Relaxed surfaces of WSi2 (I4/mmm)

Miller indices refer to the conventional cell with roughly a = 3.2 Å, c = 7.8 Å. A slab's termination, or an adsorbate's site, needn't be the most stable one. Unless it was free, the lattice is the bulk crystal's, which may come from another functional.

A (110) slab (12 Si and 6 W atoms), relaxed in r2SCAN:
18
Lattice="4.5145 0 0 -2.2296 3.9255 0 0 0 26.0952" pbc="T T F"
Si 2.226 1.332 7.336
Si 0.059 2.594 7.336
W 0 0 7.485
Si 3.398 0.65 9.619
Si -1.114 3.276 9.619
W 1.142 1.963 9.67
W 0 0 11.92
Si 2.264 1.31 11.909
Si 0.021 2.616 11.909
Si 3.393 0.653 14.186
W 1.142 1.963 14.176
Si -1.108 3.273 14.186
W 0 0 16.426
Si 2.258 1.313 16.476
Si 0.026 2.612 16.476
W 1.142 1.963 18.61
Si 3.431 0.631 18.759
Si -1.146 3.295 18.759

A (110) slab with Si4 beyond the crystal's formula (28 Si and 12 W atoms), relaxed in r2SCAN:
40
Lattice="4.5145 0 0 -0.0553 7.8511 0 0 0 30.6373" pbc="T T F"
Si 3.29 3.278 7.658
Si 1.168 4.571 7.657
Si 1.103 0.579 9.623
Si 1.138 3.132 9.606
Si 3.322 4.717 9.607
Si 3.356 7.27 9.623
W 3.382 1.943 9.723
W 1.077 5.905 9.723
Si 2.246 1.296 11.909
Si 4.49 2.619 11.895
W 2.231 3.924 11.881
Si -0.029 5.231 11.896
Si 2.213 6.552 11.909
W 4.459 7.85 11.952
Si 1.118 0.65 14.187
W 3.37 1.971 14.185
Si 1.114 3.277 14.175
Si 3.346 4.575 14.177
W 1.089 5.88 14.184
Si 3.34 7.198 14.189
Si 4.491 2.616 16.449
Si 2.254 1.312 16.45
W 2.228 3.934 16.453
Si -0.03 5.239 16.46
Si 2.203 6.536 16.462
W -0.053 7.843 16.452
Si 1.126 0.666 18.728
W 3.373 1.964 18.685
Si 1.104 3.261 18.728
Si 3.346 4.583 18.741
Si 3.342 7.195 18.742
W 1.086 5.889 18.757
W 4.504 0.019 20.914
W 2.24 3.908 20.914
Si 2.269 1.384 21.014
Si 4.475 2.544 21.014
Si -0.005 5.097 21.03
Si 2.179 6.682 21.031
Si 2.149 5.243 22.98
Si 0.027 6.536 22.979

A (110) slab with Si2 beyond the crystal's formula (22 Si and 10 W atoms), relaxed in r2SCAN:
32
Lattice="4.5145 0 0 -0.0553 7.8511 0 0 0 28.3663" pbc="T T F"
Si -0.027 3.926 7.984
Si 1.132 0.584 9.638
Si 1.272 3.086 9.639
Si 3.188 4.765 9.639
Si 3.327 7.267 9.638
W 3.46 1.948 9.727
W 1 5.903 9.727
W 0 0 11.948
Si 2.261 1.303 11.907
Si -0.016 2.618 11.886
W 2.23 3.925 11.924
Si 4.476 5.233 11.886
Si 2.199 6.548 11.907
Si 1.121 0.654 14.188
W 3.372 1.963 14.183
Si 1.109 3.271 14.178
Si 3.351 4.58 14.178
W 1.087 5.888 14.183
Si 3.338 7.197 14.188
W 0 0 16.443
W 2.23 3.926 16.418
Si 2.246 1.308 16.48
Si 4.484 2.623 16.459
Si -0.025 5.229 16.459
Si 2.213 6.543 16.48
W 3.285 1.978 18.639
W 1.174 5.873 18.639
Si 0.958 0.84 18.728
Si 1.098 3.341 18.728
Si 3.362 4.51 18.728
Si 3.501 7.012 18.728
Si 2.257 0 20.382

A (110) slab with Si4 beyond the crystal's formula (14 Si and 5 W atoms), relaxed in r2SCAN:
19
Lattice="4.5145 0 0 -2.2296 3.9255 0 0 0 28.3663" pbc="T T F"
Si 2.213 1.339 7.355
Si 0.071 2.586 7.355
Si 3.405 0.646 9.574
Si -1.12 3.28 9.574
W 1.142 1.963 9.697
W 0 0 11.949
Si 2.271 1.306 11.897
Si 0.014 2.62 11.897
Si 3.394 0.652 14.183
W 1.142 1.963 14.183
Si -1.109 3.273 14.183
W 0 0 16.417
Si 2.271 1.306 16.469
Si 0.014 2.62 16.469
W 1.142 1.963 18.669
Si 3.405 0.646 18.792
Si -1.12 3.28 18.792
Si 2.213 1.339 21.011
Si 0.071 2.586 21.011

A (110) slab with Si6 beyond the crystal's formula (22 Si and 8 W atoms), relaxed in r2SCAN:
30
Lattice="4.5145 0 0 -0.0553 7.8511 0 0 0 26.0952" pbc="T T F"
Si 3.682 3.388 7.5
Si 1.78 1.992 7.553
Si 1.362 4.554 7.657
Si 1.077 0.578 9.5
Si 3.347 4.69 9.609
Si 3.351 7.25 9.606
W 3.371 1.962 9.705
Si 1.059 3.253 9.723
W 1.09 5.898 9.746
W 4.505 0.013 11.937
Si 2.238 1.3 11.877
Si 4.473 2.608 11.93
W 2.231 3.923 11.899
Si 4.476 5.239 11.911
Si 2.213 6.555 11.91
Si 1.126 0.649 14.184
W 3.371 1.965 14.197
Si 1.129 3.28 14.165
Si 3.364 4.588 14.218
W 1.097 5.875 14.158
Si 3.333 7.185 14.186
W 4.456 7.842 16.349
Si 0.028 2.635 16.373
W 2.23 3.927 16.39
Si 2.255 1.198 16.486
Si 2.196 6.489 16.489
Si 0.01 5.31 16.595
Si 4.239 1.334 18.438
Si 3.822 3.897 18.542
Si 1.92 2.5 18.595

A (110) slab with Si10 beyond the crystal's formula (22 Si and 6 W atoms), relaxed in r2SCAN:
28
Lattice="4.5145 0 0 -0.0553 7.8511 0 0 0 28.3663" pbc="T T F"
Si 1.07 0.722 9.568
Si 1.157 3.209 9.569
Si 3.307 4.378 9.566
Si 3.382 7.399 9.562
Si 1.082 5.891 9.925
Si 2.281 1.327 11.825
Si 4.463 2.598 11.823
W 2.205 3.936 11.924
W -0.03 7.84 11.922
Si 4.434 5.204 11.975
Si 2.254 6.572 11.974
Si 1.138 0.678 14.183
W 3.372 1.963 14.183
Si 1.092 3.247 14.183
Si 3.332 4.55 14.184
W 1.087 5.888 14.183
Si 3.357 7.226 14.183
W 2.205 3.937 16.444
Si 4.435 5.204 16.392
Si 2.255 6.572 16.391
W -0.03 7.841 16.443
Si 2.281 1.327 16.543
Si 4.463 2.599 16.542
Si 1.093 5.885 18.442
Si 1.072 0.717 18.797
Si 1.16 3.204 18.798
Si 3.307 4.378 18.804
Si 3.382 7.399 18.801

A (321) slab (24 Si and 12 W atoms), relaxed in r2SCAN:
36
Lattice="4.5145 0 0 -1.1977 10.0732 0 0 0 25.0681" pbc="T T F"
Si -0.091 2.8 7.395
W 2.16 3.848 7.796
Si -0.045 5.189 7.989
Si 2.161 6.368 8.26
W -0.066 7.638 8.706
Si 2.222 8.932 8.827
Si 1.065 0.104 9.115
W 3.36 1.422 9.438
Si 1.096 2.666 9.658
Si 3.347 3.969 10.024
W 1.08 5.24 10.374
Si 3.334 6.513 10.633
Si 1.062 7.776 10.925
W 3.311 9.05 11.236
Si 2.249 0.252 11.479
Si -0.027 1.521 11.742
W 2.23 2.795 12.065
Si -0.038 4.072 12.377
Si 2.213 5.354 12.692
W -0.056 6.631 13.003
Si 2.202 7.904 13.326
Si -0.074 9.173 13.589
W 3.378 0.375 13.832
Si 1.112 1.649 14.143
Si 3.355 2.912 14.436
W 1.094 4.185 14.694
Si 3.342 5.457 15.045
Si 1.078 6.76 15.41
W 3.329 8.003 15.63
Si 1.109 9.322 15.953
Si -0.048 0.493 16.241
W 2.24 1.787 16.363
Si 0.014 3.057 16.808
Si 2.22 4.237 17.079
W 0.014 5.578 17.272
Si 2.265 6.625 17.673

A (105) slab (20 Si and 10 W atoms), relaxed in r2SCAN:
30
Lattice="3.2117 0 0 -1.6059 8.9272 0 0 0 28.2874" pbc="T T F"
Si 0.001 1.238 7.439
W 1.606 3.118 7.947
Si 0 5.071 8.29
Si 1.606 7.167 8.704
W 1.605 0.265 9.232
Si 0 2.27 9.728
Si 1.606 4.282 10.162
W 0 6.284 10.613
Si 1.606 8.297 11.057
Si 1.606 1.369 11.568
W 0 3.396 12.055
Si 1.606 5.406 12.493
Si 0 7.435 12.971
W 0 0.51 13.441
Si 1.606 2.526 13.9
Si 0 4.556 14.387
W 1.606 6.572 14.847
Si 0 8.574 15.316
Si 0 1.676 15.794
W 1.606 3.686 16.232
Si 0 5.713 16.719
Si 1.606 7.713 17.23
W 1.606 0.798 17.674
Si 0 2.801 18.125
Si 1.606 4.812 18.559
W 0 6.817 19.055
Si 1.605 8.842 19.583
Si 1.606 2.011 19.997
W 0 3.964 20.34
Si 1.605 5.844 20.849

A (102) slab (20 Si and 10 W atoms), relaxed in r2SCAN:
30
Lattice="3.2117 0 0 0 10.1072 0 0 0 26.7408" pbc="T T F"
Si 0 3.921 7.46
W 1.606 2.001 7.901
Si 0 10.105 8.162
Si 1.606 7.922 8.679
W 0 5.977 9.089
Si 1.606 4.002 9.407
Si 0 1.973 9.842
W 1.606 10.008 10.24
Si 0 8.013 10.681
Si 1.606 5.994 11.081
W 0 3.967 11.531
Si 1.606 1.951 11.921
Si 0 10.024 12.321
W 1.606 8.019 12.771
Si 0 5.994 13.173
Si 1.606 3.965 13.568
W 0 1.94 13.97
Si 1.606 10.043 14.42
Si 0 8.009 14.82
W 1.606 5.992 15.209
Si 0 3.966 15.66
Si 1.606 1.946 16.06
W 0 10.059 16.501
Si 1.606 7.986 16.899
Si 0 5.957 17.334
W 1.606 3.982 17.652
Si 0 2.038 18.062
Si 1.606 9.961 18.578
W 0 7.958 18.84
Si 1.606 6.038 19.281

A (111) slab (20 Si and 10 W atoms), relaxed in r2SCAN:
30
Lattice="4.5421 0 0 -2.271 8.1272 0 0 0 25.2726" pbc="T T F"
Si 0 2.913 7.167
W 2.271 3.709 7.835
Si 0 5.039 8.119
Si 2.271 6.263 8.471
W 0 7.445 8.969
Si 0 0.55 9.137
Si 2.271 1.826 9.416
W 0 3.118 9.93
Si 2.271 4.342 10.258
Si 0 5.598 10.653
W 2.271 6.839 11.042
Si 0 8.097 11.365
Si 0 1.224 11.686
W 2.271 2.466 12.074
Si 0 3.721 12.438
Si 2.271 4.979 12.835
W 0 6.235 13.198
Si 2.271 7.476 13.587
Si 2.271 0.604 13.908
W 0 1.861 14.23
Si 2.271 3.103 14.62
Si 0 4.358 15.015
W 2.271 5.582 15.343
Si 0 6.875 15.857
Si 0 0.023 16.136
W 2.271 1.255 16.304
Si 0 2.437 16.801
Si 2.271 3.661 17.154
W 0 4.991 17.437
Si 2.271 5.787 18.106

A (104) slab (26 Si and 13 W atoms), relaxed in r2SCAN:
39
Lattice="3.2117 0 0 0 15.0313 0 0 0 25.279" pbc="T T F"
Si 0 1.479 7.42
W 1.606 3.4 7.766
Si 0 5.366 7.957
Si 1.606 7.535 8.159
W 0 9.512 8.589
Si 1.606 11.471 8.749
Si 0 13.616 8.953
W 1.606 0.671 9.285
Si 0 2.71 9.612
Si 1.606 4.752 9.879
W 0 6.775 10.136
Si 1.606 8.84 10.419
Si 0 10.87 10.678
W 1.606 12.929 10.925
Si 0 14.97 11.188
Si 1.606 1.983 11.521
W 0 4.049 11.843
Si 1.606 6.09 12.105
Si 0 8.147 12.392
W 1.606 10.194 12.64
Si 0 12.241 12.887
Si 1.606 14.299 13.174
W 0 1.309 13.436
Si 1.606 3.375 13.758
Si 0 5.419 14.091
W 1.606 7.46 14.354
Si 0 9.518 14.601
Si 1.606 11.548 14.86
W 0 13.614 15.143
Si 1.606 0.605 15.4
Si 0 2.647 15.668
W 1.606 4.686 15.994
Si 0 6.773 16.326
Si 1.606 8.917 16.53
W 0 10.876 16.69
Si 1.606 12.853 17.12
Si 0 15.023 17.322
W 1.606 1.957 17.513
Si 0 3.878 17.859

A (211) slab (20 Si and 10 W atoms), relaxed in r2SCAN:
30
Lattice="4.5145 0 0 1.0872 6.3111 0 0 0 28.3996" pbc="T T F"
Si 4.424 2.647 7.429
W 2.157 3.652 7.99
Si 4.467 4.935 8.347
Si 2.154 6.069 8.78
W 3.363 1.028 9.288
Si 1.095 2.219 9.665
Si 3.345 3.468 10.205
W 1.08 4.679 10.715
Si 3.333 5.903 11.132
Si 4.482 0.808 11.578
W 2.228 2.024 12.081
Si 4.48 3.246 12.555
Si 2.207 4.467 13.024
W 4.457 5.693 13.505
Si 1.11 0.606 13.963
Si 3.349 1.816 14.437
W 1.09 3.04 14.895
Si 3.339 4.266 15.376
Si 1.067 5.487 15.844
W 2.231 0.398 16.319
Si 4.492 1.614 16.822
Si 2.213 2.83 17.268
W 4.467 4.053 17.685
Si 2.201 5.264 18.194
Si 3.364 0.202 18.734
W 1.096 1.394 19.111
Si 3.392 2.663 19.62
Si 1.08 3.798 20.053
W 3.39 5.081 20.41
Si 1.122 6.086 20.97

A (107) slab (20 Si and 10 W atoms), relaxed in r2SCAN:
30
Lattice="3.2117 0 0 -1.6059 11.899 0 0 0 25.5993" pbc="T T F"
Si -0.001 0.968 7.459
W 1.605 2.774 8.189
Si 1.605 9.754 8.472
Si 0 4.668 8.768
W -0.001 11.679 9.111
Si 1.605 6.672 9.429
Si -0.001 1.728 9.85
W 0 8.623 10.166
Si 1.605 3.662 10.532
Si 1.606 10.565 10.842
W 0 5.592 11.22
Si 1.606 0.608 11.562
Si 1.606 7.537 11.896
W 0 2.55 12.307
Si 0 9.474 12.602
Si 1.606 4.509 12.998
W 1.606 11.432 13.292
Si 0 6.445 13.704
Si 1.606 1.476 14.037
W 1.606 8.391 14.379
Si 0 3.417 14.757
Si 0 10.32 15.068
W 1.606 5.359 15.433
Si 0.001 0.355 15.749
Si 0 7.31 16.17
W 1.606 2.303 16.489
Si 1.606 9.314 16.831
Si 0.001 4.228 17.127
W 0.001 11.208 17.41
Si 0.001 1.115 18.141
